Relaxed structures from a DFT study of an N dangling bond (backed by two Si) near the interface of Si3N4 on Si(001)

They can include metastable forms and reference structures, such as a clean host or a free molecule. Learned potentials proposed many of the starting structures, and made any amorphous part.

A reaction's end (H19N72Si163, net moment 1 μB), relaxed in HSE06:
254
Lattice="11.5491 0 0 0 11.5491 0 0.5542 0.4135 28.1478" pbc="T T T"
N 6.867 3.527 0.038
Si 6.552 8.94 0.032
N 11.41 5.006 0.11
N 6.544 10.628 0.122
H 0.092 5.98 0.261
N 4.043 3.94 0.47
N 4.153 0.219 0.575
Si 9.706 0.449 0.803
Si 9.923 4.547 0.981
Si 9.712 8.469 0.965
Si 2.489 3.462 1.147
Si 5.644 3.798 1.216
Si 2.547 11.519 1.239
Si 2.818 7.722 1.349
Si 5.639 11.406 1.412
Si 5.21 7.83 1.557
Si 9.962 2.361 2.219
Si 2.127 5.658 2.349
Si 9.771 6.386 2.372
Si 5.886 5.805 2.513
Si 9.631 10.202 2.485
Si 5.988 1.912 2.577
Si 2.168 9.64 2.586
Si 2.268 1.805 2.707
Si 5.715 9.676 2.934
Si 8.033 2.158 3.726
Si 0.184 6.052 3.701
Si 0.199 2.147 3.788
Si 7.876 6.049 3.773
Si 0.1 9.882 3.769
Si 3.966 5.77 3.89
Si 7.825 9.848 3.956
Si 4.146 1.93 4.059
Si 3.841 9.737 4.228
Si 0.179 4.107 5.111
Si 7.928 4.077 5.117
Si 0.167 7.924 5.141
Si 0.163 0.223 5.195
Si 7.892 0.269 5.229
Si 7.852 7.885 5.242
Si 4.046 3.927 5.305
Si 3.949 7.699 5.319
Si 4.004 0.124 5.5
Si 9.825 4.058 6.518
Si 9.808 0.179 6.603
Si 2.06 4.031 6.563
Si 6.019 4.032 6.561
Si 2.02 7.847 6.613
Si 5.929 7.839 6.599
Si 9.809 7.859 6.553
Si 2.009 0.203 6.69
Si 6.013 0.187 6.688
Si 9.809 2.151 7.918
Si 9.81 5.949 7.936
Si 5.976 2.149 7.982
Si 2.035 2.155 7.987
Si 2.05 5.932 7.959
Si 5.966 5.932 7.959
Si 2.065 9.768 7.975
Si 5.97 9.756 7.975
Si 9.804 9.768 7.952
Si 4.005 2.156 9.294
Si 7.908 2.152 9.318
Si 7.885 5.95 9.312
Si 11.708 5.934 9.338
Si 4.006 5.958 9.283
Si 7.883 9.739 9.341
Si 4.017 9.775 9.305
Si 11.683 2.152 9.351
Si 11.714 9.745 9.353
Si 4.014 0.187 10.593
Si 7.889 0.185 10.601
Si 11.713 0.176 10.626
Si 3.996 4.073 10.678
Si 7.879 4.068 10.715
Si 11.713 4.063 10.743
Si 4.012 7.847 10.697
Si 7.87 7.819 10.74
Si 11.724 7.818 10.748
Si 5.947 0.224 11.92
Si 2.102 0.206 11.955
Si 5.912 4.088 12.04
Si 9.795 11.674 11.966
Si 2.11 4.082 12.094
Si 9.795 4.075 12.092
Si 2.117 7.832 12.12
Si 5.915 7.829 12.099
Si 9.793 7.785 12.109
Si 2.145 2.105 13.35
Si 5.881 2.129 13.308
Si 9.805 2.062 13.265
Si 2.072 9.857 13.327
Si 5.976 9.872 13.274
Si 9.792 9.761 13.354
Si 2.139 5.932 13.599
Si 5.88 5.913 13.558
Si 9.799 5.921 13.594
Si 7.852 2.026 14.525
Si 11.727 2.028 14.59
Si 4.046 10.021 14.568
Si 7.859 9.741 14.678
Si 11.706 9.781 14.709
Si 4.026 2.194 14.786
Si 7.809 5.847 14.921
Si 11.761 5.928 14.984
Si 4.025 5.921 15.111
Si 7.846 11.726 15.918
Si 4.121 8.218 15.967
Si 11.645 11.729 16.013
Si 4.018 0.281 16.12
Si 7.866 3.741 16.079
Si 11.72 3.794 16.094
Si 7.771 7.87 16.146
Si 11.841 7.984 16.241
Si 3.998 3.805 16.568
H 9.614 9.808 17.116
Si 9.685 0.684 17.267
Si 9.8 3.154 17.28
Si 9.745 8.318 17.298
Si 2.36 8.682 17.389
Si 6.03 11.706 17.387
Si 1.997 11.791 17.389
Si 5.904 8.532 17.462
Si 6.172 3.214 17.648
Si 1.814 3.312 17.727
N 6.084 10.135 18.168
N 2.121 10.249 18.244
N 1.639 1.645 18.466
N 6.278 1.553 18.458
N 2.773 7.431 18.536
N 5.648 7.382 18.738
H 6.378 6.68 18.81
N 9.812 3.992 18.869
N 6.654 4.332 18.944
N 1.342 4.522 18.939
H 11.589 7.192 18.878
H 6.82 10.097 18.881
N 4.022 5.099 19.432
Si 4.176 6.833 19.407
N 11.149 9.885 19.391
Si 9.942 11.152 19.372
Si 1.36 7.332 19.526
Si 9.834 8.71 19.608
Si 8.233 4.065 19.669
Si 11.337 4.241 19.757
Si 1.262 10.152 19.775
Si 0.803 1.368 20.031
N 8.778 10.075 20.114
N 10.694 0.867 20.186
Si 6.421 1.697 20.218
Si 5.376 4.304 20.189
Si 2.475 4.896 20.26
H 10.075 1.64 20.399
N 1.644 8.731 20.53
N 7.832 2.625 20.611
N 5.113 2.71 20.706
N 0.515 2.92 20.653
N 1.742 6.333 20.808
N 1.622 11.541 20.784
H 4.01 10.247 20.885
N 9.315 7.764 20.985
H 6.161 8.693 21.023
N 8.403 5.049 21.082
N 4.151 7.17 21.18
N 10.956 5.055 21.268
N 6.001 0.573 21.508
Si 2.574 7.722 21.524
H 6.527 5.792 21.602
Si 8.378 9.225 21.6
H 11.127 10.147 21.624
N 5.785 5.11 21.66
Si 9.606 6.15 21.686
N 6.65 9.242 21.726
N 3.096 4.378 21.808
N 4.004 10.406 21.892
Si 11.256 3.477 22.04
Si 8.316 3.588 21.989
Si 4.894 1.797 22.16
Si 4.286 5.704 22.207
Si 2.663 11.479 22.225
Si 5.717 10.582 22.292
N 3.179 1.579 22.36
N 9.792 2.761 22.371
H 11.575 8.735 22.495
Si 2.511 3.11 22.831
H 11.021 11.561 22.828
N 11.304 7.931 23.057
N 2.406 8.082 23.11
N 0.829 3.044 23.214
N 8.978 9.537 23.24
N 9.275 6.415 23.416
N 8.009 3.802 23.698
N 5.445 2.026 23.82
Si 9.818 8.074 23.835
N 2.091 10.847 23.796
N 10.886 11.548 23.838
N 8.228 0.941 23.871
Si 9.118 2.407 23.898
N 4.223 5.943 23.914
Si 1.11 7.422 23.939
N 6.064 10.818 24.005
N 1.373 5.784 24.105
H 4.422 7.927 24.249
Si 9.231 11.078 24.194
Si 2.661 9.256 24.306
Si 6.593 0.876 24.45
N 3.086 3.52 24.373
H 0.615 5.27 24.542
Si 8.392 5.318 24.477
N 4.294 8.833 24.688
Si 11.997 2.749 24.839
Si 2.838 5.193 24.75
Si 0.803 11.547 24.779
N 7.043 6.285 24.895
Si 5.492 5.634 25.02
N 10.29 2.526 25.063
Si 4.468 2.785 25.071
N 1.402 8.442 25.318
Si 5.559 9.768 25.286
N 1.299 1.488 25.538
N 10.097 8.398 25.556
N 5.232 4.134 25.79
N 11.954 4.085 25.907
N 8.804 10.829 25.864
N 9.117 4.886 26.011
N 11.899 10.717 26.15
N 6.577 1 26.192
Si 10.312 3.726 26.249
N 3.929 1.72 26.316
N 6.981 8.83 26.285
Si 11.661 9.043 26.256
Si 6.769 7.064 26.446
Si 8.818 9.219 26.358
N 2.818 5.329 26.491
N 4.757 10.569 26.528
N 5.192 6.511 26.567
Si 2.312 1.713 26.945
Si 5.041 0.623 27.004
H 4.032 10.033 26.983
Si 7.998 11.929 27.039
Si 4.443 5.054 27.072
Si 1.424 4.565 27.166
H 10.252 3.243 27.63
Si 8.585 5.079 27.68
N 7.787 6.577 27.696
Si 11.995 11.075 27.827
N 9.027 1.316 27.91
N 2.071 3.177 27.944
N 11.595 9.253 28.023
N 2.033 11.883 28.003
H 7.759 2.974 28.131
H 8.378 7.309 28.076
H 2.992 8.321 28.067
N 8.835 8.992 28.066

A reaction's end (H17N72Si163, net moment 1 μB), relaxed in HSE06:
252
Lattice="11.5491 0 0 0 11.5491 0 0.5542 0.4135 28.1478" pbc="T T T"
N 6.879 3.534 0.041
Si 6.541 8.947 0.034
N 11.421 5.009 0.111
N 6.537 10.635 0.118
H 0.107 5.981 0.265
N 4.054 3.938 0.471
N 4.152 0.221 0.577
Si 9.705 0.454 0.806
Si 9.935 4.552 0.984
Si 9.705 8.477 0.966
Si 2.498 3.46 1.148
Si 5.654 3.801 1.22
Si 2.546 11.521 1.242
Si 2.818 7.724 1.352
Si 5.638 11.411 1.414
Si 5.209 7.831 1.56
Si 9.966 2.365 2.222
Si 2.132 5.658 2.35
Si 9.774 6.391 2.372
Si 5.891 5.807 2.516
Si 9.631 10.206 2.489
Si 5.993 1.914 2.58
Si 2.168 9.642 2.588
Si 2.272 1.807 2.71
Si 5.717 9.679 2.935
Si 8.037 2.16 3.729
Si 0.188 6.055 3.702
Si 0.202 2.149 3.791
Si 7.88 6.051 3.775
Si 0.101 9.884 3.772
Si 3.97 5.772 3.892
Si 7.826 9.85 3.959
Si 4.149 1.931 4.062
Si 3.843 9.739 4.229
Si 0.181 4.11 5.113
Si 7.931 4.079 5.12
Si 0.17 7.926 5.143
Si 0.166 0.225 5.197
Si 7.896 0.271 5.232
Si 7.856 7.887 5.245
Si 4.048 3.929 5.307
Si 3.952 7.701 5.32
Si 4.008 0.126 5.502
Si 9.828 4.06 6.52
Si 9.811 0.181 6.606
Si 2.062 4.034 6.565
Si 6.022 4.033 6.564
Si 2.023 7.849 6.615
Si 5.932 7.84 6.601
Si 9.812 7.86 6.556
Si 2.013 0.205 6.693
Si 6.016 0.188 6.691
Si 9.813 2.153 7.92
Si 9.813 5.951 7.939
Si 2.038 2.157 7.989
Si 5.979 2.151 7.984
Si 2.054 5.934 7.962
Si 5.969 5.934 7.961
Si 2.068 9.769 7.977
Si 5.974 9.757 7.977
Si 9.808 9.769 7.954
Si 4.008 2.158 9.296
Si 7.911 2.154 9.32
Si 11.711 5.935 9.34
Si 4.009 5.96 9.286
Si 7.888 5.951 9.314
Si 7.886 9.74 9.342
Si 4.02 9.776 9.307
Si 11.686 2.154 9.353
Si 11.717 9.747 9.355
Si 4.018 0.188 10.595
Si 7.892 0.186 10.603
Si 11.716 0.178 10.628
Si 3.999 4.074 10.681
Si 7.881 4.07 10.717
Si 11.716 4.065 10.745
Si 4.015 7.848 10.7
Si 7.872 7.821 10.742
Si 11.727 7.82 10.75
Si 5.95 0.226 11.921
Si 2.105 0.207 11.956
Si 5.915 4.089 12.043
Si 9.797 11.674 11.968
Si 2.112 4.083 12.097
Si 9.797 4.077 12.094
Si 2.12 7.833 12.123
Si 5.918 7.83 12.102
Si 9.796 7.787 12.111
Si 5.883 2.13 13.311
Si 9.806 2.063 13.265
Si 2.075 9.859 13.33
Si 5.979 9.874 13.276
Si 2.147 2.105 13.351
Si 9.793 9.762 13.356
Si 2.142 5.933 13.602
Si 5.883 5.915 13.562
Si 9.802 5.922 13.597
Si 7.854 2.026 14.527
Si 11.728 2.028 14.589
Si 4.05 10.023 14.57
Si 7.861 9.742 14.682
Si 11.708 9.783 14.71
Si 4.028 2.193 14.788
Si 7.811 5.85 14.924
Si 11.763 5.929 14.988
Si 4.028 5.923 15.115
Si 7.851 11.728 15.922
Si 4.123 8.221 15.97
Si 11.646 11.731 16.015
Si 4.019 0.282 16.124
Si 7.869 3.743 16.079
Si 11.722 3.793 16.094
Si 7.771 7.872 16.152
Si 11.841 7.986 16.242
Si 4 3.804 16.569
H 9.616 9.813 17.111
Si 9.689 0.684 17.274
Si 9.802 3.153 17.281
Si 9.745 8.324 17.302
Si 2.361 8.685 17.39
Si 6.033 11.707 17.389
Si 1.996 11.789 17.393
Si 5.904 8.534 17.469
Si 6.176 3.215 17.649
Si 1.814 3.304 17.726
N 6.086 10.138 18.172
N 2.115 10.25 18.246
N 1.637 1.641 18.472
N 6.284 1.555 18.46
N 2.773 7.421 18.524
N 5.646 7.388 18.749
H 6.377 6.689 18.825
N 9.815 3.991 18.87
N 6.658 4.335 18.944
N 1.345 4.515 18.934
H 11.587 7.187 18.862
H 6.821 10.1 18.886
N 4.024 5.099 19.433
Si 4.17 6.835 19.41
N 11.144 9.893 19.414
Si 9.946 11.158 19.386
Si 1.357 7.327 19.511
Si 9.839 8.723 19.61
Si 8.236 4.07 19.669
Si 11.342 4.239 19.755
Si 1.252 10.147 19.78
Si 0.801 1.364 20.039
N 8.773 10.085 20.118
N 10.69 0.873 20.203
Si 6.426 1.699 20.218
Si 5.379 4.307 20.189
Si 2.476 4.891 20.256
H 10.072 1.651 20.401
N 1.648 8.723 20.509
N 7.835 2.63 20.616
N 5.118 2.713 20.708
N 0.523 2.921 20.656
N 1.731 6.324 20.794
N 1.608 11.533 20.795
H 3.996 10.215 20.894
N 9.298 7.768 20.97
H 6.16 8.68 21.036
N 8.409 5.057 21.082
N 4.131 7.172 21.188
N 10.957 5.055 21.264
N 6.002 0.57 21.505
Si 2.542 7.712 21.519
H 6.529 5.8 21.598
Si 8.377 9.225 21.59
N 5.787 5.118 21.657
Si 9.619 6.166 21.668
N 6.649 9.239 21.732
N 3.098 4.379 21.808
N 4.001 10.401 21.896
Si 11.263 3.481 22.04
Si 8.322 3.597 21.989
Si 4.895 1.795 22.157
Si 4.286 5.708 22.204
Si 2.66 11.477 22.223
Si 5.713 10.581 22.288
N 3.181 1.577 22.356
N 9.797 2.77 22.375
Si 2.517 3.108 22.829
H 11.041 11.507 22.816
N 11.242 7.702 23.053
N 2.352 8.079 23.102
N 0.835 3.046 23.217
N 9 9.548 23.225
N 9.267 6.435 23.404
N 8.016 3.808 23.702
N 5.452 2.021 23.816
Si 9.813 8.101 23.846
N 2.09 10.851 23.797
N 10.895 11.531 23.822
N 8.229 0.944 23.865
Si 9.122 2.408 23.897
N 4.237 5.944 23.914
Si 1.09 7.372 23.949
N 6.058 10.813 24.003
N 1.407 5.748 24.113
Si 9.237 11.086 24.187
H 4.393 7.92 24.26
Si 2.626 9.253 24.29
Si 6.594 0.87 24.447
N 3.103 3.509 24.37
Si 8.405 5.311 24.489
H 0.653 5.235 24.56
N 4.26 8.832 24.686
Si 12.001 2.746 24.839
Si 2.869 5.177 24.755
Si 0.804 11.548 24.776
N 7.06 6.288 24.891
Si 5.508 5.632 25.015
N 10.293 2.519 25.066
Si 4.481 2.776 25.07
N 1.353 8.444 25.293
Si 5.533 9.766 25.279
N 1.304 1.487 25.537
N 10.079 8.424 25.559
N 5.244 4.131 25.786
N 11.959 4.077 25.915
N 8.8 10.845 25.859
N 9.132 4.885 26.015
N 6.575 1.004 26.189
N 11.896 10.724 26.151
N 3.934 1.72 26.318
Si 10.318 3.716 26.256
N 6.974 8.835 26.283
Si 11.64 9.054 26.257
Si 6.78 7.069 26.445
Si 8.801 9.239 26.361
N 2.833 5.321 26.495
N 4.75 10.569 26.529
N 5.207 6.506 26.562
Si 2.317 1.712 26.945
Si 5.043 0.622 27.006
H 4.015 10.043 26.978
Si 7.994 11.938 27.038
Si 4.459 5.049 27.072
Si 1.434 4.563 27.169
H 10.251 3.236 27.637
Si 8.597 5.085 27.685
N 7.801 6.584 27.692
Si 11.994 11.081 27.829
N 9.024 1.32 27.915
N 2.078 3.174 27.946
N 11.586 9.259 28.022
N 2.034 11.884 28.004
H 7.772 2.981 28.136
H 8.388 7.319 28.073
H 2.992 8.322 28.07
N 8.826 9.005 28.067
